Relaxed point defects in LuTaO4 (C2/c)

Each is one defect in a periodic cell, named by the atoms that it adds and removes. Nearby atoms may have rearranged, and its site needn't be the most stable one. Unless it was free, the lattice is the bulk crystal's, which may come from another functional.

One interstitial Lu atom (Lu11O40Ta10, charge +1), loosely relaxed in r2SCAN:
61
Lattice="7.0714 5.4154 3.8022 7.0714 -5.4154 3.8022 3.1529 5.4154 -7.5746" pbc="T T T"
O 4.063 5.062 -6.488
O 5.499 3.113 -4.971
Lu 7.6 3.92 -4.767
O 5.937 5.693 -4.839
Ta 4.112 4.361 -4.639
O 2.748 3.129 -4.38
O 7.37 2.281 -3.177
O 10.75 7.714 -3.182
Ta 5.97 1.1 -2.862
O 11.099 5.028 -2.909
Lu 9.396 1.417 -2.829
Ta 9.396 6.461 -2.829
O 7.691 5.028 -2.749
O 4.541 2.27 -2.508
O 11.422 2.282 -2.481
O 8.041 7.714 -2.476
O 9.14 3.059 -1.181
O 6.058 0.383 -1.056
Lu 7.756 -1.423 -0.974
Ta 14.681 4.361 -1.019
O 9.527 5.73 -1.025
O 9.448 0.282 -0.882
Lu 4.285 3.78 -0.942
Lu 11.193 3.92 -0.891
Ta 7.765 4.328 -0.905
O 6.181 5.819 -0.864
O 2.512 0.384 -0.829
O 12.858 5.693 -0.818
O 13.295 3.112 -0.687
O 6.352 3.141 -0.593
O 4.026 2.271 0.623
O 11.043 2.213 0.661
Lu 13.22 1.443 0.751
O 14.73 5.062 0.83
O 4.435 -0.279 0.879
Ta 9.401 1.14 0.889
O 7.923 5.105 0.901
Lu 9.558 6.859 0.93
O 7.717 -0.31 1.016
O 11.32 -0.304 0.989
Ta 2.598 1.1 0.977
Lu 6.08 1.443 0.986
O 11.205 5.136 1.037
O 8.091 2.373 1.33
O 9.289 -2.274 2.509
O 5.821 3.128 2.493
O 12.702 3.202 2.529
Ta 7.876 -1.089 2.821
O 9.459 0.403 2.783
O 6.112 0.314 2.942
Lu 11.354 1.469 2.861
Lu 7.883 3.992 2.89
Ta 11.355 4.516 2.859
O 6.501 -2.358 3.096
O 10.009 3.203 3.189
O 14.619 2.374 4.389
O 11.392 -0.302 4.73
Ta 13.311 1.14 4.832
Lu 9.49 1.444 4.969
O 11.668 2.213 5.056
O 13.264 0.28 6.603

One interstitial Lu atom (Lu11O40Ta10, charge -1, atomic moments summing to 1.7 μB), loosely relaxed in r2SCAN:
61
Lattice="7.0714 5.4154 3.8022 7.0714 -5.4154 3.8022 3.1529 5.4154 -7.5746" pbc="T T T"
O 4.061 5.074 -6.49
O 5.505 3.136 -4.984
Lu 7.626 3.918 -4.778
O 5.942 5.711 -4.838
Ta 4.11 4.383 -4.636
O 2.776 3.119 -4.358
O 7.354 2.275 -3.192
O 10.726 7.709 -3.175
O 11.078 5.042 -2.892
Ta 5.958 1.081 -2.841
Lu 9.396 1.431 -2.829
O 7.711 5.043 -2.767
Ta 9.396 6.426 -2.829
O 4.553 2.278 -2.48
O 11.438 2.276 -2.466
O 8.065 7.708 -2.482
O 9.101 3.072 -1.216
O 6.105 0.376 -1.056
Lu 7.773 -1.429 -0.99
Ta 14.682 4.382 -1.022
O 9.513 5.727 -1.009
O 9.469 0.26 -0.902
Lu 4.285 3.841 -0.943
Lu 11.167 3.918 -0.879
Ta 7.724 4.354 -0.892
O 6.119 5.744 -0.909
O 2.467 0.378 -0.829
O 12.851 5.71 -0.82
O 13.288 3.134 -0.674
O 6.342 3.129 -0.561
O 4.015 2.28 0.597
O 11.006 2.252 0.654
Lu 13.21 1.48 0.761
O 14.731 5.073 0.831
O 4.429 -0.289 0.888
Ta 9.374 1.106 0.905
O 7.968 5.081 0.917
O 7.671 -0.335 1.001
O 11.337 -0.283 0.973
Ta 2.61 1.082 0.956
Lu 6.075 1.427 0.96
O 11.212 5.125 1.029
Lu 9.564 6.842 0.957
O 8.072 2.339 1.397
O 12.819 3.201 2.436
O 9.3 -2.286 2.478
O 5.793 3.12 2.473
Ta 7.917 -1.062 2.809
O 9.523 0.329 2.828
O 6.125 0.312 2.926
Lu 11.357 1.586 2.859
Lu 7.867 3.986 2.908
Ta 11.356 4.461 2.86
O 6.54 -2.344 3.131
O 9.892 3.2 3.281
O 14.638 2.339 4.322
O 11.374 -0.28 4.746
Ta 13.335 1.106 4.814
Lu 9.498 1.481 4.961
O 11.702 2.254 5.063
O 13.244 0.259 6.621

One interstitial Lu atom (Lu11O40Ta10, charge -3), loosely relaxed in r2SCAN:
61
Lattice="7.0714 5.4154 3.8022 7.0714 -5.4154 3.8022 3.1529 5.4154 -7.5746" pbc="T T T"
O 4.012 5.128 -6.5
O 5.55 3.132 -5.095
O 5.86 5.76 -4.832
Lu 7.592 3.909 -4.715
Ta 4.158 4.322 -4.74
O 2.751 3.14 -4.379
O 7.239 2.314 -3.12
O 10.818 7.717 -3.07
O 11.167 5.129 -2.933
Ta 5.778 0.959 -2.766
O 7.642 5.19 -2.815
Ta 9.373 6.519 -2.793
Lu 9.229 1.554 -2.725
O 11.431 2.301 -2.558
O 8.033 7.776 -2.493
O 4.514 2.302 -2.391
O 9.122 3.246 -1.172
Lu 11.393 3.961 -1.141
O 9.438 5.831 -1.005
Lu 7.774 -1.396 -0.919
O 9.386 0.304 -0.871
O 2.591 0.415 -0.854
O 6.284 0.435 -0.878
Lu 4.254 4.018 -0.937
Ta 14.66 4.449 -0.913
Ta 7.479 4.557 -0.918
O 12.964 5.752 -0.906
O 13.325 3.132 -0.61
O 6.278 3.232 -0.414
O 11.06 2.166 0.451
O 3.991 2.361 0.638
O 11.343 -0.407 0.841
Ta 2.652 1.103 0.936
Lu 13.046 1.477 0.903
O 11.167 5.126 0.861
O 14.732 5.114 0.915
O 4.382 -0.227 0.959
Ta 9.549 0.958 0.972
Lu 6.051 1.477 1.044
Lu 9.55 3.659 0.973
Lu 9.549 6.946 0.973
O 7.751 -0.405 1.104
O 7.932 5.124 1.084
O 8.039 2.166 1.498
O 12.822 3.232 2.363
O 9.277 -2.275 2.52
O 5.771 3.131 2.556
O 9.71 0.302 2.815
O 12.812 0.433 2.823
Ta 7.872 -1.093 2.881
Ta 11.621 4.558 2.864
O 6.165 0.342 2.977
O 9.979 3.245 3.118
Lu 7.701 3.959 3.086
O 6.48 -2.284 3.237
O 14.585 2.301 4.335
Ta 13.322 0.957 4.711
Lu 9.87 1.555 4.668
O 11.437 -0.303 4.832
O 11.859 2.313 5.065
O 13.207 0.334 6.653

One interstitial Lu atom (Lu11O40Ta10, charge -2, atomic moments summing to 0.9 μB), loosely relaxed in r2SCAN:
61
Lattice="7.0714 5.4154 3.8022 7.0714 -5.4154 3.8022 3.1529 5.4154 -7.5746" pbc="T T T"
O 4.01 5.144 -6.49
O 5.554 3.126 -5.087
O 5.849 5.761 -4.829
Lu 7.591 3.925 -4.714
Ta 4.16 4.312 -4.743
O 2.747 3.139 -4.379
O 7.245 2.312 -3.113
O 10.817 7.727 -3.06
O 11.169 5.144 -2.941
Ta 5.799 0.977 -2.78
O 7.641 5.194 -2.82
Ta 9.365 6.53 -2.798
Lu 9.243 1.553 -2.728
O 11.434 2.311 -2.568
O 8.016 7.778 -2.5
O 4.522 2.292 -2.394
O 9.15 3.261 -1.179
Lu 11.382 3.982 -1.173
O 9.427 5.838 -1.006
Lu 7.76 -1.407 -0.929
O 9.381 0.286 -0.875
O 2.6 0.424 -0.851
O 6.273 0.433 -0.889
Lu 4.268 4.008 -0.929
Ta 14.661 4.425 -0.914
Ta 7.494 4.558 -0.924
O 12.976 5.75 -0.912
O 13.302 3.13 -0.634
O 6.304 3.233 -0.413
O 11.014 2.162 0.489
O 4.01 2.362 0.643
O 11.333 -0.41 0.845
O 11.173 5.121 0.849
Ta 2.661 1.115 0.942
Lu 13.033 1.474 0.906
O 14.721 5.094 0.909
O 4.383 -0.224 0.964
Ta 9.549 0.889 0.972
Lu 6.065 1.474 1.04
Lu 9.548 3.687 0.973
Lu 9.548 6.968 0.972
O 7.762 -0.409 1.1
O 7.924 5.121 1.097
O 8.085 2.161 1.459
O 12.796 3.234 2.359
O 9.281 -2.276 2.52
O 5.797 3.13 2.579
O 9.716 0.285 2.82
O 12.826 0.432 2.835
Ta 7.868 -1.102 2.885
Ta 11.604 4.557 2.869
O 6.176 0.345 2.973
O 9.949 3.262 3.125
Lu 7.715 3.983 3.119
O 6.474 -2.289 3.229
O 14.575 2.291 4.337
Ta 13.298 0.976 4.725
Lu 9.856 1.552 4.672
O 11.449 -0.322 4.838
O 11.852 2.312 5.059
O 13.196 0.334 6.66

One interstitial Lu atom (Lu11O40Ta10, atomic moments summing to 0.8 μB), loosely relaxed in r2SCAN:
61
Lattice="7.0714 5.4154 3.8022 7.0714 -5.4154 3.8022 3.1529 5.4154 -7.5746" pbc="T T T"
O 3.989 5.142 -6.503
O 5.55 3.164 -5.064
O 5.889 5.79 -4.864
Lu 7.589 4.02 -4.715
Ta 4.158 4.359 -4.716
O 2.743 3.169 -4.371
O 7.323 2.371 -3.095
O 10.76 7.721 -3.057
O 11.192 5.143 -2.929
Ta 5.937 1.119 -2.798
Lu 9.383 1.515 -2.775
O 7.651 5.142 -2.754
Ta 9.374 6.471 -2.719
O 11.489 2.303 -2.572
O 4.534 2.313 -2.478
O 8.032 7.724 -2.439
O 9.215 3.186 -1.225
Lu 11.414 3.958 -1.133
O 2.51 0.3 -0.955
O 6.104 0.352 -0.998
Ta 7.596 4.308 -0.966
Lu 7.775 -1.397 -0.936
O 9.409 0.322 -0.855
Lu 4.253 4.017 -0.923
Ta 14.662 4.422 -0.914
O 9.521 5.712 -0.9
O 5.923 5.766 -0.86
O 12.953 5.819 -0.84
O 6.264 3.09 -0.552
O 13.333 3.15 -0.561
O 3.994 2.31 0.585
O 11.019 2.26 0.574
O 4.378 -0.275 0.897
O 11.385 -0.334 0.865
Ta 2.654 1.056 0.864
Lu 13.035 1.452 0.937
O 7.692 5.097 0.911
O 14.79 5.135 0.898
Ta 9.549 0.997 0.971
Lu 6.064 1.452 1.008
Lu 9.547 3.888 0.969
O 11.41 5.085 1.034
Lu 9.542 7.032 0.974
O 7.711 -0.332 1.078
O 8.081 2.26 1.375
O 9.283 -2.244 2.515
O 12.836 3.088 2.501
O 5.767 3.151 2.506
O 9.689 0.325 2.798
Ta 7.869 -1.053 2.858
Ta 11.505 4.308 2.913
O 6.141 0.377 3.008
Lu 7.686 3.959 3.076
O 6.477 -2.249 3.209
O 9.885 3.191 3.17
O 14.557 2.32 4.424
Ta 13.158 1.119 4.742
Lu 9.712 1.514 4.72
O 11.379 -0.281 4.847
O 11.772 2.369 5.045
O 13.217 0.403 6.587

Ta in place of one O atom (Lu10O39Ta11, atomic moments summing to 0.8 μB), loosely relaxed in r2SCAN:
60
Lattice="7.0714 5.4154 3.8022 7.0714 -5.4154 3.8022 3.1529 5.4154 -7.5746" pbc="T T T"
O 3.958 5.048 -6.54
O 5.525 3.124 -5.102
Ta 4.106 4.295 -4.767
O 5.925 5.721 -4.816
Lu 7.559 4.007 -4.713
O 2.697 3.104 -4.43
O 7.265 2.275 -3.242
O 10.842 7.64 -3.172
Ta 5.906 1.032 -2.941
Lu 9.321 1.429 -2.811
Ta 9.37 6.57 -2.83
O 7.592 5.116 -2.738
O 4.534 2.301 -2.568
O 7.947 7.765 -2.528
O 11.318 2.23 -2.349
O 9.016 3.087 -1.259
O 6.028 0.386 -1.085
Lu 4.402 4.017 -1.13
O 9.555 5.749 -1.064
O 12.768 5.647 -0.956
Lu 7.727 -1.385 -0.922
O 9.404 0.309 -0.855
O 2.476 0.365 -0.852
Ta 14.789 4.324 -0.943
Ta 7.708 4.379 -0.945
O 5.996 5.808 -0.867
Lu 10.939 3.932 -0.712
O 13.199 3.125 -0.638
O 6.344 3.165 -0.604
O 4.109 2.263 0.574
O 10.911 2.287 0.695
O 11.326 -0.311 0.797
O 7.896 5.135 0.844
O 4.459 -0.324 0.861
Lu 6.124 1.445 0.918
Lu 12.981 1.483 0.925
O 14.685 5.125 0.875
Ta 2.601 1.06 0.976
Ta 9.479 1.077 0.964
Lu 9.54 6.909 1.008
O 7.796 -0.269 1.055
O 11.182 5.13 1.1
O 8.154 2.345 1.297
O 5.913 3.095 2.49
O 12.754 3.156 2.543
O 9.726 0.423 2.739
O 9.354 -2.192 2.78
Lu 7.933 4.008 2.832
O 6.094 0.391 2.946
Ta 11.368 4.36 2.89
Ta 7.761 -0.968 2.977
O 9.956 3.187 3.229
O 6.459 -2.235 3.333
O 14.573 2.347 4.484
Ta 13.173 1.138 4.747
Lu 9.764 1.498 4.708
O 11.414 -0.289 4.762
Ta 9.729 -1.706 4.908
O 11.792 2.331 5.123
O 13.301 0.358 6.54

Ta in place of one O atom (Lu10O39Ta11, charge -2, atomic moments summing to 0.8 μB), loosely relaxed in r2SCAN:
60
Lattice="7.0714 5.4154 3.8022 7.0714 -5.4154 3.8022 3.1529 5.4154 -7.5746" pbc="T T T"
O 3.949 5.151 -6.568
O 5.506 3.233 -5.123
O 5.922 5.874 -4.856
Ta 4.088 4.41 -4.778
Lu 7.522 4.038 -4.731
O 2.741 3.177 -4.391
O 10.808 7.72 -3.265
O 7.301 2.35 -3.184
Ta 5.994 1.082 -2.822
Lu 9.367 1.444 -2.818
Ta 9.467 6.45 -2.849
O 7.575 5.069 -2.738
O 4.549 2.285 -2.555
O 11.459 2.37 -2.434
O 8.028 7.611 -2.315
O 9.195 3.089 -1.265
Lu 4.64 3.947 -1.183
Lu 7.722 -1.452 -0.975
O 6.025 0.293 -1.019
Ta 7.888 4.365 -0.953
O 9.605 5.677 -1.013
O 2.452 0.337 -0.867
Ta 14.538 4.286 -0.933
O 9.495 0.389 -0.824
Lu 11.252 3.959 -0.774
O 6.009 5.716 -0.813
O 12.782 5.859 -0.795
O 6.533 3.081 -0.606
O 13.234 3.211 -0.058
O 4.144 2.326 0.329
O 4.389 -0.289 0.847
O 11.38 -0.305 0.818
O 10.908 2.272 0.75
O 7.829 -0.259 0.944
Ta 2.673 1.147 0.872
Lu 6.133 1.453 0.91
O 7.894 5.106 0.86
O 14.766 5.188 0.913
Lu 13.042 1.421 1.025
Lu 9.538 6.867 0.968
Ta 9.528 1.038 1.053
O 11.206 5.104 1.137
O 8.164 2.283 1.391
O 5.725 3.097 2.432
O 9.151 -2.366 2.473
O 12.727 3.077 2.652
Ta 7.612 -1.104 2.773
O 9.722 0.228 2.825
Lu 7.822 4 2.837
O 6.069 0.344 2.864
Ta 11.35 4.307 2.884
O 9.908 3.167 3.23
O 6.339 -2.354 3.253
Ta 9.621 -1.505 4.348
O 14.52 2.298 4.437
O 11.314 -0.265 4.795
Ta 13.108 1.112 4.77
Lu 9.674 1.565 4.778
O 11.732 2.34 5.119
O 13.253 0.321 6.523

One interstitial O atom (Lu10O41Ta10, charge +2), loosely relaxed in r2SCAN:
61
Lattice="7.0714 5.4154 3.8022 7.0714 -5.4154 3.8022 3.1529 5.4154 -7.5746" pbc="T T T"
O 4.009 5.074 -6.536
O 5.574 3.127 -5.098
O 5.927 5.775 -4.851
Ta 4.163 4.301 -4.765
Lu 7.615 4.001 -4.736
O 2.75 3.118 -4.443
O 7.397 2.375 -3.151
O 10.862 7.701 -3.192
Ta 5.955 1.226 -2.893
O 11.215 5.053 -2.926
Ta 9.429 6.552 -2.851
Lu 9.385 1.415 -2.836
O 7.588 5.111 -2.716
O 4.568 2.439 -2.566
O 11.433 2.31 -2.504
O 7.997 7.726 -2.534
O 9.192 3.118 -1.205
O 6.064 0.428 -1.057
O 9.564 5.773 -1.082
Lu 7.778 -1.48 -0.998
Lu 11.195 4.07 -0.99
Ta 7.754 4.287 -0.95
O 9.344 0.289 -0.878
Lu 4.295 4.001 -0.937
Ta 14.617 4.293 -0.903
O 2.583 0.282 -0.848
O 5.903 5.761 -0.826
O 12.927 5.807 -0.845
O 6.344 3.125 -0.58
O 13.171 3.145 -0.537
O 4.007 2.326 0.634
O 11.259 -0.201 0.79
O 7.909 5.059 0.821
O 14.765 5.118 0.848
O 4.474 -0.284 0.867
Ta 2.616 1.118 0.943
Lu 9.571 6.867 0.927
Ta 9.317 0.814 0.973
Lu 13.06 1.404 0.992
Lu 6.024 1.47 1.011
O 10.766 2.311 0.967
O 11.345 5.289 0.985
O 7.758 -0.452 1.071
O 8.1 2.167 1.351
O 10.164 3.365 1.761
O 9.308 -2.351 2.523
O 12.751 3.2 2.469
O 5.814 3.097 2.56
O 9.67 0.25 2.773
Lu 7.823 4.002 2.827
Ta 11.561 4.583 2.808
Ta 7.89 -1.208 2.914
O 6.157 0.29 2.977
O 6.477 -2.365 3.165
O 10.083 3.092 3.219
O 14.572 2.265 4.371
Ta 13.162 1.103 4.76
Lu 9.735 1.353 4.778
O 11.364 -0.363 4.886
O 11.756 2.285 5.079
O 13.323 0.296 6.538

One interstitial O atom (Lu10O41Ta10, charge +1, atomic moments summing to 0.9 μB), loosely relaxed in r2SCAN:
61
Lattice="7.0714 5.4154 3.8022 7.0714 -5.4154 3.8022 3.1529 5.4154 -7.5746" pbc="T T T"
O 4.003 5.066 -6.528
O 5.545 3.086 -5.041
O 5.941 5.74 -4.862
Lu 7.607 4.004 -4.735
Ta 4.146 4.292 -4.74
O 2.73 3.105 -4.447
O 7.378 2.325 -3.182
O 10.843 7.693 -3.221
O 11.229 5.058 -2.956
Ta 5.942 1.187 -2.881
Lu 9.406 1.423 -2.839
Ta 9.402 6.559 -2.844
O 7.585 5.098 -2.723
O 4.526 2.34 -2.529
O 11.446 2.289 -2.516
O 7.984 7.735 -2.523
O 9.152 3.129 -1.298
O 6.044 0.368 -1.082
O 9.56 5.762 -1.083
Lu 7.778 -1.429 -0.954
Lu 4.28 4.012 -0.958
Lu 11.194 3.996 -0.97
Ta 7.736 4.295 -0.961
Ta 14.648 4.29 -0.913
O 2.546 0.305 -0.843
O 9.393 0.319 -0.841
O 12.888 5.742 -0.809
O 5.922 5.768 -0.826
O 6.316 3.126 -0.652
O 13.245 3.112 -0.607
O 10.972 2.222 0.456
O 4.02 2.319 0.6
O 11.343 -0.334 0.83
O 7.897 5.086 0.817
O 4.501 -0.269 0.861
Ta 2.637 1.115 0.945
Ta 9.49 1.102 0.939
O 14.798 5.101 0.851
Lu 9.554 6.856 0.931
Lu 6.053 1.449 0.968
Lu 13.023 1.406 0.95
O 11.26 5.173 1.005
O 7.762 -0.329 1.056
O 8.064 2.282 1.191
O 9.998 3.136 2.254
O 9.306 -2.283 2.492
O 5.84 3.111 2.523
O 12.729 3.15 2.506
O 9.702 0.398 2.73
Ta 7.893 -1.118 2.836
Lu 7.827 4.025 2.828
Ta 11.502 4.506 2.813
O 6.112 0.331 2.974
O 6.499 -2.306 3.157
O 10.085 3.229 3.681
O 14.566 2.303 4.394
Ta 13.176 1.111 4.749
Lu 9.692 1.31 4.832
O 11.36 -0.356 4.88
O 11.758 2.262 5.137
O 13.343 0.316 6.529

One interstitial O atom (Lu24O97Ta24), loosely relaxed in r2SCAN:
145
Lattice="0.4593 -5.4154 11.3708 -6.9183 10.8307 -0.0119 -6.9183 -10.8307 -0.0119" pbc="T T T"
O -2.883 2.242 0.53
O -6.336 -3.118 0.608
O -9.787 2.298 0.604
O -6.334 7.71 0.595
Lu -7.733 -9.493 0.841
O -5.932 -5.743 0.827
O -2.47 -0.369 0.807
O -9.385 -0.334 0.812
O -5.921 5.077 0.82
Ta -7.752 -4.288 0.926
Lu -11.195 -3.975 0.901
Lu -4.286 -4.001 0.948
Ta -11.193 1.117 0.938
Ta -4.289 1.099 0.927
Lu -7.739 1.419 0.932
Ta -7.74 6.533 0.936
O -9.608 -5.69 1.001
O -13.013 -0.355 1.038
O -6.092 -0.344 1.061
O -9.549 5.075 1.062
O -5.696 -8.564 1.308
O -9.145 -3.091 1.264
O -2.236 -3.13 1.287
O -5.684 2.291 1.276
O -7.979 -7.508 1.928
O -11.448 -2.304 2.493
O -4.526 -2.3 2.502
O -7.976 3.118 2.493
O -7.646 -5.057 2.719
O -11.038 0.327 2.709
O -4.119 0.336 2.711
O -7.572 5.751 2.709
Ta -9.483 -6.392 2.84
Lu -9.394 -1.414 2.831
Lu -2.482 -1.418 2.842
Ta -12.852 -1.119 2.82
Ta -5.934 -1.122 2.837
Lu -5.94 3.983 2.826
Ta -9.392 4.289 2.831
O -7.75 -10.421 2.944
Lu -5.921 -6.827 2.853
O -11.14 -5.073 2.949
O -4.295 -5.09 2.964
O -7.737 0.342 2.952
O -3.881 -7.718 3.178
O -7.346 -2.292 3.179
O -0.436 -2.28 3.175
O -3.839 3.122 3.155
O -8.015 -7.673 3.408
O -9.646 -3.086 4.403
O -2.72 -3.126 4.388
O -6.159 2.299 4.384
O -6.081 -8.569 4.516
O -5.782 -11.178 4.601
O -2.315 -5.753 4.61
O -5.774 -0.336 4.607
Ta -7.571 -9.67 4.733
O -9.311 -5.683 4.663
Ta -4.133 -4.293 4.735
Lu -7.595 -3.985 4.747
Ta -7.57 1.12 4.727
Lu -11.007 1.404 4.737
Lu -4.116 1.41 4.747
Lu -7.59 6.844 4.717
Ta -11.044 -4.272 4.76
O -2.476 -0.357 4.846
O -5.905 5.09 4.832
O -5.935 -5.746 4.861
O -9.376 -0.335 4.85
O -12.47 -3.107 5.06
O -5.54 -3.115 5.067
O -8.974 2.304 5.058
O -9.034 -8.632 5.293
O -4.345 -7.705 6.323
O -7.825 -2.296 6.295
O -0.917 -2.309 6.301
O -4.38 3.128 6.299
O -7.414 -10.513 6.494
O -10.92 -5.051 6.528
O -3.966 -5.071 6.503
O -7.423 0.34 6.501
Lu -5.789 -12.243 6.622
Lu -9.247 -6.836 6.649
Lu -2.315 -6.835 6.629
Ta -5.77 -6.542 6.629
Lu -5.774 -1.419 6.627
Ta -9.237 -1.121 6.625
Ta -2.315 -1.118 6.621
Ta -5.782 4.306 6.62
O -11.038 0.334 6.743
O -4.137 0.333 6.747
O -7.584 5.752 6.723
O -7.597 -5.075 6.753
O -7.187 -7.699 6.989
O -10.649 -2.296 6.953
O -3.727 -2.295 6.959
O -7.188 3.122 6.956
O -9.489 -8.526 8.212
O -12.939 -3.122 8.16
O -6.022 -3.119 8.182
O -9.478 2.294 8.187
O -5.622 -5.751 8.396
O -9.078 -0.34 8.397
O -2.168 -0.334 8.4
O -5.63 5.072 8.397
Ta -3.973 -9.71 8.528
Lu -7.437 -9.418 8.503
Ta -7.432 -4.292 8.52
Ta -0.515 -4.293 8.505
Lu -10.894 -3.987 8.53
Lu -3.975 -3.997 8.519
Ta -3.978 1.12 8.515
Lu -7.432 1.415 8.515
O -5.773 -11.172 8.643
O -2.325 -5.76 8.635
O -9.245 -5.748 8.648
O -5.793 -0.342 8.639
O -5.388 -8.542 8.861
O -8.843 -3.116 8.857
O -1.927 -3.127 8.852
O -5.389 2.292 8.855
O -7.675 -7.717 10.079
O -11.135 -2.295 10.085
O -4.22 -2.295 10.069
O -7.679 3.103 10.075
O -3.813 -10.494 10.301
O -7.274 -5.082 10.291
O -0.361 -5.105 10.267
O -3.836 0.337 10.281
Ta -5.626 -11.943 10.42
Lu -5.628 -6.841 10.41
Ta -2.178 -6.559 10.401
Ta -9.08 -6.537 10.413
Lu -9.082 -1.421 10.416
Lu -2.169 -1.423 10.413
Ta -5.625 -1.118 10.414
Lu -5.625 3.978 10.399
O -7.423 -10.498 10.528
O -10.901 -5.077 10.535
O -3.991 -5.103 10.524
O -7.436 0.332 10.537
O -7.026 -13.144 10.714
O -10.498 -7.707 10.746
O -3.585 -7.732 10.75
O -7.033 -2.298 10.754

Lu in place of one Ta atom (Lu11O40Ta9), loosely relaxed in r2SCAN:
60
Lattice="7.0714 5.4154 3.8022 7.0714 -5.4154 3.8022 3.1529 5.4154 -7.5746" pbc="T T T"
O 3.911 4.982 -6.537
O 5.414 3.024 -5.174
Ta 4.061 4.262 -4.767
O 5.854 5.671 -4.836
Lu 7.431 3.905 -4.708
O 7.28 2.309 -3.177
Ta 5.907 1.083 -2.796
Lu 9.337 1.41 -2.838
O 11.426 4.991 -2.827
O 7.643 5.147 -2.733
O 11.373 2.239 -2.552
O 7.721 7.978 -2.605
O 4.486 2.276 -2.52
Lu 9.315 6.724 -2.457
O 9.122 3.056 -1.335
O 6.107 0.333 -1.006
Ta 7.787 4.304 -0.962
Lu 7.673 -1.427 -0.929
Lu 4.311 3.981 -0.934
Lu 11.148 3.96 -0.889
Ta 14.607 4.245 -0.852
O 5.909 5.73 -0.851
O 9.388 0.25 -0.839
O 13.184 3.039 -0.773
O 9.509 5.535 -0.759
O 9.767 8.348 -0.844
O 2.494 0.354 -0.75
O 12.856 5.709 -0.748
O 6.346 3.107 -0.638
O 10.963 2.235 0.601
O 4.061 2.287 0.603
O 11.279 -0.435 0.82
Ta 9.544 1.069 0.938
Lu 6.164 1.521 0.931
O 7.736 5.057 0.869
O 14.775 5.144 0.868
O 4.534 -0.288 0.978
Ta 2.637 1.162 1.005
Lu 12.994 1.435 0.976
O 7.764 -0.311 1.112
Lu 9.535 6.799 1.058
O 8.229 2.368 1.172
O 11.259 5.035 1.192
O 9.314 -2.284 2.538
O 5.854 3.205 2.462
O 9.772 0.354 2.729
O 12.693 3.072 2.663
Lu 7.904 4.032 2.786
Ta 7.979 -1.036 2.945
Ta 11.371 4.32 2.995
O 6.928 0.95 3.092
O 6.399 -1.964 3.223
O 9.942 3.172 3.295
O 7.733 1.988 3.822
O 14.589 2.271 4.429
Ta 13.165 1.092 4.747
Lu 9.772 1.317 4.759
O 11.381 -0.357 4.922
O 11.756 2.275 5.162
O 13.337 0.43 6.559

Lu in place of one Ta atom (Lu11O40Ta9, charge +2), loosely relaxed in r2SCAN:
60
Lattice="7.0714 5.4154 3.8022 7.0714 -5.4154 3.8022 3.1529 5.4154 -7.5746" pbc="T T T"
O 3.947 5.171 -6.444
O 5.59 3.12 -4.987
O 5.969 5.748 -4.877
Ta 4.077 4.164 -4.817
Lu 7.577 4.022 -4.707
O 8.271 7.248 -4.224
O 7.359 2.304 -3.163
O 11.047 7.942 -3.105
O 11.252 5.157 -2.865
Ta 5.923 1.195 -2.758
Lu 9.39 1.429 -2.762
O 4.452 2.311 -2.563
O 7.633 5.235 -2.627
O 11.478 2.365 -2.515
Lu 9.615 6.614 -2.484
O 9.133 3.054 -1.246
O 6.141 0.355 -1.02
Lu 4.319 4.003 -0.96
Lu 11.165 3.961 -0.863
Ta 7.793 4.322 -0.92
O 9.633 8.378 -0.867
O 2.48 0.266 -0.775
Ta 14.491 4.539 -0.833
O 5.869 5.769 -0.832
O 12.916 5.809 -0.764
Lu 7.71 -1.322 -0.678
O 9.286 0.302 -0.707
O 6.335 3.105 -0.703
O 9.548 5.521 -0.714
O 13.292 3.16 -0.463
O 4.066 2.306 0.629
O 10.952 2.259 0.613
O 11.32 -0.417 0.746
O 4.495 -0.357 0.822
Lu 6.089 1.472 0.814
Lu 12.893 1.311 0.921
O 7.703 5.03 0.91
Ta 2.647 1.139 0.961
Ta 9.508 1.147 1.013
O 14.824 5.051 0.978
Lu 9.519 6.746 1.077
O 11.34 5.07 1.162
O 7.636 -0.32 1.296
O 8.09 2.321 1.32
O 12.927 3.083 2.469
O 9.36 -2.365 2.58
O 9.737 0.296 2.738
O 5.717 3.06 2.73
O 5.935 0.699 2.935
Lu 7.987 3.998 2.935
Ta 11.474 4.221 2.878
Ta 8.024 -1.17 2.993
O 10.051 3.045 3.062
O 6.466 -2.127 3.291
O 14.585 2.265 4.506
Lu 9.773 1.49 4.712
Ta 13.156 1.065 4.763
O 11.359 -0.327 4.874
O 11.807 2.336 5.101
O 13.197 0.276 6.588
